Relaxed surfaces of NaIn3 (C2/m)

Miller indices refer to the conventional cell with roughly a = 16.4 Å, b = 9.5 Å, c = 19.9 Å, beta = 90.1°. A slab's termination, or an adsorbate's site, needn't be the most stable one. Unless it was free, the lattice is the bulk crystal's, which may come from another functional.

A (001) slab (42 In and 14 Na atoms), relaxed in r2SCAN:
56
Lattice="9.7612 0 0 4.8882 8.449 0 0 0 32.3157" pbc="T T F"
In 4.816 0.931 7.053
In 3.218 3.703 7.053
In 6.411 3.698 7.103
Na 9.685 3.247 7.591
Na 7.66 6.757 7.591
In 7.134 1.348 9.011
In 2.398 1.383 8.977
In 4.739 5.5 9.011
In 14.534 8.383 8.998
In 12.013 4.208 10.108
In 9.658 8.291 10.108
In 7.255 4.184 10.152
In 9.648 5.564 11.297
Na 12.471 7.193 11.391
Na 9.619 2.344 11.504
Na 6.847 7.152 11.504
In 3.195 1.843 11.861
In 6.274 1.877 11.897
In 4.766 4.491 11.897
In 1.341 0.774 13.963
In 8.022 0.803 13.963
In 4.712 6.542 13.963
In 9.575 5.522 14.335
Na 4.693 0.425 14.399
Na 2.718 3.849 14.399
In 9.477 2.862 15.555
In 7.223 6.77 15.555
In 11.952 6.893 15.564
In 2.301 1.327 16.751
In 7.03 1.451 16.761
In 4.776 5.359 16.761
Na 11.535 4.371 17.917
Na 9.56 7.796 17.917
In 4.678 2.698 17.981
In 9.541 1.679 18.352
In 6.231 7.418 18.352
In 12.912 7.447 18.353
In 9.487 3.729 20.418
In 7.979 6.344 20.418
In 11.058 6.378 20.455
Na 7.407 1.068 20.812
Na 4.634 5.876 20.812
Na 1.782 1.028 20.925
In 4.606 2.656 21.019
In 6.998 4.036 22.163
In 12.002 4.013 22.208
In 9.484 8.379 22.208
In 9.514 2.721 23.305
In 11.856 6.838 23.339
In 7.119 6.873 23.305
In 14.369 8.287 23.317
Na 6.593 1.464 24.725
Na 4.569 4.974 24.725
In 7.842 4.523 25.213
In 11.036 4.518 25.262
In 9.437 7.29 25.262
